Relaxed point defects in TiCaAg2O4 (C2/c)

Each is one defect in a periodic cell, named by the atoms that it adds and removes. Nearby atoms may have rearranged, and its site needn't be the most stable one. Unless it was free, the lattice is the bulk crystal's, which may come from another functional.

Ti in place of one O atom (Ag20Ca10O39Ti11, charge +5, atomic moments summing to 0.6 μB), loosely relaxed in r2SCAN:
80
Lattice="-7.9508 -3.291 5.2393 3.4537 -3.291 10.5717 -6.4518 9.8729 -0.0311" pbc="T T T"
Ag -3.652 2.489 1.247
Ti -0.439 0.799 1.318
Ca -6.927 7.399 1.264
Ag -3.699 5.624 1.557
O -1.677 2.213 1.691
O -1.676 -0.64 2.056
O -6.431 3.921 3.192
O -6.376 1.05 3.608
O -6.366 7.663 3.553
Ca -7.652 5.745 3.832
Ca -1.34 2.349 3.892
Ti -7.581 2.456 3.898
Ti -1.134 -0.847 3.96
Ag -4.347 4.104 3.973
Ag -4.383 7.246 4.041
Ag -4.48 -2.255 4.085
Ag -4.394 0.865 4.057
O -8.924 1.131 4.316
O -8.879 7.683 4.341
O -8.895 3.954 4.614
O -2.45 0.625 4.714
O -13.561 5.906 5.837
O -0.682 -0.576 5.917
O -7.128 2.642 5.878
O -7.093 5.45 6.073
O -7.157 -1.099 6.165
Ag -5.105 2.523 6.37
Ti -8.358 4.146 6.405
Ag 1.268 -0.887 6.511
Ca -8.382 0.82 6.525
Ag -11.595 5.681 6.479
Ca -1.811 -2.526 6.605
Ag -5.189 -1.034 6.596
Ti -2.186 0.55 6.642
Ca -2.229 4.156 6.63
Ag -5.111 5.718 6.575
O -3.129 2.142 7.007
O -9.601 5.459 6.962
O -3.257 -0.794 7.277
O -9.624 2.587 7.346
O -3.191 6.034 7.306
O -1.404 0.567 8.413
O -7.895 -2.61 8.518
O -7.806 4.008 8.529
Ag -5.517 0.873 8.637
O -1.43 -2.252 8.876
O -7.796 1.073 8.927
Ti -8.999 2.772 9.053
Ag -5.804 4.208 9.093
Ag -5.93 -2.398 9.163
Ag 0.527 0.758 9.152
Ca -9.238 5.807 9.202
Ti -2.637 -0.862 9.33
Ca -2.457 2.428 9.287
Ag 0.559 -2.479 9.353
O -3.819 4.335 9.559
O -3.946 -2.161 9.692
O -3.859 0.655 9.876
O -10.295 3.805 9.933
O 2.517 -2.693 9.991
Ti -7.266 1.024 10.708
O -8.462 2.336 11.068
O -2.142 -0.625 11.157
O -8.267 -0.356 11.175
O -2.121 -4.495 11.457
O -2.229 2.185 11.573
Ca -3.242 -2.475 11.927
Ti -3.501 0.795 11.858
Ti -9.965 4.196 11.932
Ag -0.181 -3.997 11.962
Ag -6.519 -1.342 11.995
O -4.894 2.07 12.085
O -4.671 -4.311 12.222
Ag -6.692 3.163 12.373
O -4.611 -0.752 12.55
O -9.37 4.004 13.774
O -9.322 1.14 13.967
Ca -4.285 -4.11 14.518
Ag -7.369 0.919 14.509
Ti -10.57 2.479 14.523

Ti in place of one O atom (Ag20Ca10O39Ti11, charge -1, atomic moments summing to 0.8 μB), loosely relaxed in r2SCAN:
80
Lattice="-7.9508 -3.291 5.2393 3.4537 -3.291 10.5717 -6.4518 9.8729 -0.0311" pbc="T T T"
O -6.163 9.053 0.672
Ti -0.738 1.049 1.074
Ag -3.706 2.562 1.284
Ag -3.742 6.008 1.482
O -1.733 2.462 1.734
Ti -5.756 8.881 2.443
O -0.366 0.47 2.96
O -7.093 7.771 3.012
O -6.338 3.944 3.2
O -6.38 1.121 3.524
Ag -4.416 0.996 3.938
Ti -7.636 2.498 3.9
Ag -4.369 4.272 3.851
Ca -7.544 5.762 3.919
Ag -10.935 7.359 3.974
Ti -1.737 -0.789 4.072
O -2.345 4.346 4.34
O -8.832 1.099 4.359
O -9.03 7.576 4.636
O -2.543 0.813 4.727
O -8.814 3.959 4.667
O -0.72 -0.613 5.665
O -7.004 2.654 5.803
O -7.256 -1.151 6.104
O -6.943 5.472 6.078
Ag -5.063 2.423 6.446
Ag -4.959 5.798 6.403
Ca -8.239 0.916 6.575
Ti -8.238 4.128 6.581
Ca -1.907 4.105 6.583
Ca -1.613 -2.45 6.712
Ag -5.119 -1.44 6.75
Ti -1.907 0.846 6.676
Ag -11.338 5.62 6.685
O -3.12 2.196 7.074
O -9.248 5.557 7.059
O -3.075 -0.647 7.321
O -9.567 2.664 7.273
O -3.096 5.935 7.265
O -1.303 0.689 8.514
O -7.759 3.868 8.481
O -7.788 1.065 8.815
Ag -5.793 4.083 8.78
O -1.327 -2.115 8.895
Ag -5.576 -2.929 9.088
Ti -2.662 5.771 9.097
Ca -8.989 -0.843 9.2
Ti -2.683 -0.767 9.218
Ti -9.079 2.468 9.185
Ag -12.179 4.048 9.168
Ag -5.806 0.873 9.276
Ca -2.457 2.486 9.296
O -3.874 4.307 9.316
Ca -8.855 5.759 9.279
Ag 0.578 -2.362 9.385
O -3.721 -2.164 9.719
O 2.544 -2.56 9.77
O -3.849 0.713 9.895
O -10.113 3.952 9.926
O -2.155 -0.529 11.194
O -8.583 2.56 11.168
Ag -6.569 -4.203 11.41
O -8.58 -1.1 11.436
O -2.39 2.4 11.541
Ca -4.318 3.979 11.473
O -2.049 -4.366 11.559
Ti -9.728 4.169 11.804
Ca -3.32 -2.436 11.877
Ag -6.58 -0.947 11.882
Ti -3.374 0.849 11.899
Ag -6.782 2.111 11.916
O -4.595 -4.389 12.216
Ag 0.038 -3.815 12.214
O -4.827 2.005 12.357
O -4.653 -0.702 12.573
O -9.367 3.931 13.801
O -9.297 1.166 14.099
Ca -4.107 -4.075 14.417
Ag -7.33 -2.409 14.413
Ag -7.341 0.938 14.704

Ti in place of one Ag atom (Ag19Ca10O40Ti11, charge +3), loosely relaxed in r2SCAN:
80
Lattice="-7.9508 -3.291 5.2393 3.4537 -3.291 10.5717 -6.4518 9.8729 -0.0311" pbc="T T T"
Ti -0.522 0.953 1.277
Ag -3.649 2.454 1.278
Ca -6.962 7.443 1.294
O -1.655 2.313 1.772
O -1.68 -0.564 2.075
O -6.247 3.956 3.2
O -6.314 1.091 3.413
O -6.138 7.922 3.504
Ag -10.761 7.427 3.746
Ti -7.557 2.482 3.894
Ag -4.281 4.093 3.856
Ca -7.5 5.747 3.947
Ti -1.349 -0.699 4.028
Ag -4.36 0.944 3.963
O -8.747 1.087 4.349
Ag -4.367 6.969 4.28
O -8.779 7.663 4.326
O -8.75 3.941 4.587
O -2.411 0.751 4.67
O -7.012 2.677 5.826
O -0.646 -0.597 5.854
Ag -11.347 5.742 6.042
O -7.091 -1.096 6.228
O -6.988 5.534 6.162
O -13.425 5.982 6.317
Ag 1.332 -0.876 6.537
Ag -5.075 2.462 6.505
Ca -8.26 0.903 6.585
Ti -1.879 0.91 6.582
Ag -11.505 2.478 6.639
Ti -8.224 4.12 6.563
Ca -1.802 -2.431 6.658
Ag -5.062 5.679 6.747
Ag -5.085 -0.81 6.772
O -9.462 5.512 6.781
O -3.089 2.259 7.007
O -9.537 2.69 7.289
O -3.105 5.897 7.327
O -3.072 -0.572 7.379
Ti -6.532 -3.76 8.234
O -7.838 4.026 8.502
O -7.853 -2.559 8.558
O -1.257 0.763 8.561
O -7.736 1.159 8.831
O -5.047 -3.284 9.042
O -1.61 -2.245 8.966
Ca -9.38 5.694 9.071
Ca -8.96 -0.725 9.241
Ti -2.377 -0.551 9.201
Ti -9.011 2.5 9.208
Ag -5.894 4.236 9.208
Ag -5.751 0.923 9.275
Ca -2.657 2.556 9.263
Ag 0.492 -2.526 9.426
O -10.258 1.105 9.608
O -3.876 4.457 9.665
O -3.808 0.6 9.9
O 2.604 -2.651 10.002
O -10.297 3.841 9.993
O -2.135 -0.651 11.153
O -8.494 2.678 11.166
O -2.149 -4.308 11.369
O -8.538 -1.082 11.479
O -2.11 2.259 11.489
Ca -3.452 -2.445 11.785
Ca -9.725 0.874 11.85
Ag -6.564 2.411 11.79
Ti -9.73 4.17 11.819
Ag -0.175 -4.086 11.926
Ti -3.307 0.846 11.903
Ag -6.569 -0.786 11.977
O -4.617 -4.409 12.268
O -4.591 2.194 12.279
O -4.598 -0.622 12.561
O -9.299 3.948 13.782
O -9.302 1.15 14.146
Ti -10.592 2.503 14.344
Ca -4.054 -4.102 14.507
Ag -7.257 -2.357 14.455
Ag -7.26 0.817 14.456

Ti in place of one Ca atom (Ag20Ca9O40Ti11, charge +2), loosely relaxed in r2SCAN:
80
Lattice="-7.9508 -3.291 5.2393 3.4537 -3.291 10.5717 -6.4518 9.8729 -0.0311" pbc="T T T"
Ag -3.612 2.577 1.212
Ag -3.606 5.663 1.343
Ca -6.88 7.483 1.278
O -1.569 2.603 1.662
O -1.64 -0.456 1.983
O -6.326 3.906 3.271
O -6.335 1.079 3.508
O -6.339 7.729 3.501
Ag -10.817 7.47 3.756
Ti -7.499 2.494 3.912
Ag -4.343 4.133 3.868
Ca -7.571 5.764 3.91
Ti -1.137 -0.776 3.961
Ag -4.343 0.858 4.024
O -8.831 7.708 4.254
O -2.353 4.378 4.358
O -8.833 1.021 4.64
O -8.788 3.892 4.623
O -2.374 0.684 4.657
O -0.643 -0.648 5.858
O -7.14 2.424 5.947
O -13.529 6.089 5.851
O -7.074 5.429 6.15
O -7.175 -0.753 6.202
Ti -8.273 -2.417 6.549
Ag 1.321 -0.857 6.494
Ti -8.421 0.868 6.532
Ag -5.139 2.362 6.544
Ti -8.312 4.075 6.529
Ag -11.575 5.732 6.473
Ca -1.921 -2.462 6.556
Ti -1.878 0.846 6.596
Ag -5.09 5.705 6.64
Ag -5.13 -0.71 6.661
O -9.59 5.401 6.922
O -3.129 2.218 6.988
O -9.533 2.393 7.114
O -3.135 -0.637 7.292
O -3.13 5.945 7.285
O -7.809 -2.569 8.437
O -7.863 3.875 8.447
O -1.365 0.665 8.518
O -7.836 1.038 8.454
O -1.366 -2.198 8.8
Ag -5.847 -2.384 9.089
Ag -5.884 4.116 9.102
Ca -9.062 -0.811 9.187
Ti -2.61 -0.826 9.201
Ag -5.864 0.853 9.179
Ti -9.081 2.456 9.203
Ca -2.638 2.474 9.235
Ag -12.293 4.166 9.203
Ca -9.059 5.735 9.16
Ag 0.619 -2.376 9.331
O -3.861 -2.204 9.586
O -3.898 4.438 9.606
O -10.321 3.902 9.838
O 2.579 -2.572 9.992
O -3.918 0.663 9.953
O -8.535 2.577 11.024
O -2.141 -0.625 11.144
O -2.124 -4.408 11.438
O -8.57 -1.075 11.439
O -2.17 2.227 11.5
Ag -6.601 2.4 11.722
Ca -3.364 -2.449 11.829
Ti -3.403 0.837 11.824
Ti -9.856 4.142 11.803
Ag -0.146 -4.056 11.926
Ca -9.819 0.837 11.855
Ag -6.604 -0.876 11.986
O -4.634 -4.377 12.213
O -4.637 2.21 12.262
O -4.651 -0.694 12.643
O -9.333 3.963 13.71
O -9.329 1.14 14.133
Ti -10.6 2.504 14.422
Ca -4.121 -4.099 14.484
Ag -7.356 -2.444 14.487
Ag -7.328 0.835 14.592

Ti in place of one Ca atom (Ag20Ca9O40Ti11, charge +1, atomic moments summing to 0.9 μB), loosely relaxed in r2SCAN:
80
Lattice="-7.9508 -3.291 5.2393 3.4537 -3.291 10.5717 -6.4518 9.8729 -0.0311" pbc="T T T"
Ag -3.585 2.575 1.202
Ag -3.592 5.699 1.34
Ca -6.875 7.494 1.285
O -1.554 2.559 1.66
O -1.65 -0.477 1.997
O -6.333 3.896 3.275
O -6.335 1.068 3.513
O -6.341 7.719 3.515
Ag -10.823 7.474 3.763
Ti -7.537 2.455 3.931
Ag -4.357 4.127 3.877
Ca -7.566 5.752 3.912
Ti -1.135 -0.773 3.962
Ag -4.346 0.856 4.024
O -8.831 7.698 4.254
O -2.363 4.376 4.354
O -8.841 1.034 4.582
O -8.784 3.904 4.624
O -2.38 0.681 4.659
O -13.543 6.087 5.838
O -0.646 -0.644 5.863
O -7.124 2.459 5.95
O -7.159 -0.774 6.185
O -7.077 5.443 6.16
Ti -8.316 -2.385 6.546
Ag 1.327 -0.844 6.488
Ti -8.344 0.868 6.535
Ti -8.327 4.085 6.531
Ag -11.591 5.746 6.463
Ca -1.919 -2.46 6.551
Ti -1.882 0.849 6.599
Ag -5.129 2.413 6.555
Ag -5.087 5.701 6.645
Ag -5.129 -0.734 6.652
O -9.599 5.421 6.91
O -3.119 2.228 6.995
O -9.527 2.437 7.125
O -3.139 -0.642 7.289
O -3.123 5.942 7.279
O -7.867 3.897 8.447
O -7.82 -2.586 8.461
O -1.379 0.66 8.516
O -7.816 1.042 8.52
O -1.377 -2.203 8.796
Ag -5.854 -2.4 9.096
Ag -5.892 4.126 9.117
Ca -9.064 -0.807 9.181
Ti -2.615 -0.825 9.205
Ag -5.855 0.849 9.226
Ti -9.088 2.441 9.164
Ca -2.632 2.47 9.247
Ag -12.294 4.173 9.203
Ca -9.077 5.735 9.156
Ti -2.651 5.794 9.192
Ag 0.606 -2.387 9.32
O -3.864 -2.204 9.592
O -3.897 4.431 9.609
O -10.326 3.901 9.829
O 2.565 -2.589 9.959
O -3.895 0.653 9.967
O -8.548 2.601 11.03
O -2.123 -0.632 11.147
O -2.118 -4.405 11.425
O -8.57 -1.08 11.431
O -2.168 2.234 11.52
Ag -6.607 2.404 11.72
Ca -3.351 -2.451 11.832
Ca -9.803 0.841 11.846
Ti -3.387 0.832 11.848
Ti -9.838 4.131 11.792
Ag -0.14 -4.082 11.915
Ag -6.596 -0.887 11.976
O -4.625 -4.38 12.197
O -4.638 2.206 12.264
O -4.639 -0.695 12.633
O -9.337 3.963 13.706
O -9.336 1.136 14.121
Ca -4.151 -4.103 14.473
Ag -7.355 -2.42 14.46
Ag -7.334 0.819 14.592

Ag in place of one Ca atom (Ag41Ca19O80Ti20, charge -1), relaxed in r2SCAN:
160
Lattice="11.4045 6.5819 5.3324 -1.499 13.1639 5.2703 -9.4498 -3.291 10.5096" pbc="T T T"
Ti -0.373 0.778 1.32
O 0.139 7.232 3.239
O 0.129 0.61 3.259
O 6.591 3.937 3.275
O 0.169 4.41 3.696
Ca -1.093 2.483 3.861
Ti -1.116 5.743 3.919
Ag 2.091 7.432 3.884
Ca -1.119 9.026 3.945
Ca 5.343 5.741 3.988
Ag 2.149 4.146 4.08
O -2.38 4.371 4.324
O 4.076 7.659 4.379
O -2.361 0.65 4.645
O 4.104 3.935 4.698
O -0.632 5.95 5.889
O 5.82 9.229 5.904
O -0.624 12.46 5.87
O -0.614 2.2 6.163
O 5.834 5.499 6.238
O -0.614 8.777 6.202
Ag 1.331 5.732 6.52
Ag 7.779 8.995 6.535
Ag 1.337 12.299 6.522
Ti -1.864 0.836 6.56
Ca -1.858 4.127 6.563
Ti 4.582 4.122 6.627
Ti -1.866 7.396 6.583
Ca 4.578 7.421 6.628
Ca -1.87 10.682 6.588
Ti 4.577 10.699 6.621
Ag -5.09 -0.844 6.66
Ag 1.369 2.442 6.67
Ag 7.824 5.718 6.725
Ag 1.369 9.013 6.692
O -3.121 2.206 6.964
O 3.324 5.495 7.011
O 9.733 8.658 7.01
O -3.131 8.77 6.984
O 3.328 12.079 7.008
O -3.125 5.923 7.299
O 3.326 9.222 7.336
O -3.119 12.455 7.313
O -1.372 0.65 8.498
O 5.078 3.944 8.549
O -1.376 7.22 8.521
O 5.078 10.517 8.543
O -1.37 4.37 8.827
O -1.365 10.934 8.848
O 5.083 7.669 8.873
O 5.091 14.247 8.865
Ag -5.871 4.139 9.131
Ca -2.625 2.449 9.208
Ti -2.627 5.742 9.215
Ag 0.584 7.431 9.165
Ca -2.63 9.024 9.226
Ag 7.043 10.723 9.17
Ti -2.616 12.325 9.224
Ag 0.591 14.002 9.161
Ag 7.048 17.3 9.183
Ag -5.841 0.853 9.31
Ag 0.614 4.146 9.324
Ca 3.825 5.746 9.267
Ag -5.843 7.429 9.294
Ag 7.079 7.44 9.341
Ti 3.826 9.042 9.265
Ag 0.62 10.713 9.331
Ca 3.83 12.324 9.257
Ag 7.08 14.004 9.346
Ti 3.843 15.622 9.259
O -3.88 4.369 9.611
O -3.882 10.95 9.626
O 2.582 14.255 9.648
O 2.571 7.669 9.655
O 9.026 17.522 9.67
O -3.873 0.646 9.935
O -3.883 7.215 9.931
O 2.568 3.948 9.977
O 2.583 10.52 9.963
O 9.031 13.81 10.008
O -8.52 2.759 11.085
O -2.127 5.93 11.145
O 4.335 9.229 11.182
O -2.122 12.51 11.153
O 4.338 15.808 11.189
O -8.516 -1.223 11.461
O -2.115 2.208 11.461
O 4.326 5.506 11.512
O -2.123 8.775 11.476
O 4.336 12.087 11.498
Ag -6.602 2.452 11.767
Ag -0.168 5.737 11.806
Ag -6.622 9.028 11.759
Ag 6.295 9.024 11.819
Ag -0.16 12.312 11.794
Ag 6.295 15.593 11.826
Ag -6.562 -0.886 11.943
Ti -3.36 0.826 11.859
Ca -3.379 4.127 11.854
Ti 3.067 4.138 11.919
Ag -6.599 5.731 11.926
Ti -3.383 7.403 11.853
Ca 3.068 7.429 11.917
Ca -3.375 10.712 11.858
Ti 3.08 10.705 11.899
Ca 3.08 14.008 11.901
Ag -0.13 2.441 11.954
Ag -0.129 9.022 11.965
Ag 6.321 12.309 11.986
O -4.634 8.782 12.24
O -4.617 2.192 12.256
O 1.816 5.503 12.312
O 1.827 12.091 12.276
O -4.635 5.927 12.565
O 1.837 9.253 12.589
O -4.627 12.521 12.563
O 1.826 15.817 12.603
O 3.564 3.954 13.832
O -2.899 7.227 13.779
O 3.581 10.533 13.801
O -2.87 4.383 14.101
O -9.315 7.67 14.065
O -2.878 10.958 14.104
O 3.578 14.264 14.147
O 3.581 7.67 14.157
Ag -0.945 7.441 14.407
Ag -7.377 10.742 14.407
Ag -0.916 14.022 14.417
Ti -4.134 5.751 14.491
Ca -4.141 9.034 14.488
Ti -4.125 12.341 14.485
Ca 2.327 12.325 14.533
Ti 2.319 15.636 14.533
Ag 5.539 17.307 14.465
Ag -0.882 4.13 14.589
Ca 2.289 5.781 14.615
Ag -7.338 7.43 14.557
Ti 2.312 9.041 14.556
Ag -0.892 10.727 14.594
O 1.032 7.709 14.801
O -5.382 10.967 14.879
O 1.067 14.264 14.907
O 1.076 3.901 15.223
O -5.383 7.223 15.205
O 1.065 10.531 15.232
O -3.613 12.521 16.411
O 2.827 15.83 16.452
O -3.621 8.777 16.729
O 2.82 12.117 16.777
Ca -4.861 10.714 17.125
Ag -1.649 12.318 17.055
Ag 1.644 7.395 17.173
Ag -1.634 9.023 17.218
Ti 1.579 10.684 17.159
Ca 1.577 14.016 17.159
O 0.335 12.111 17.539
O -6.105 12.518 17.846
O 0.286 9.322 17.892
O 0.326 15.816 17.872
Ti 0.826 15.62 19.797
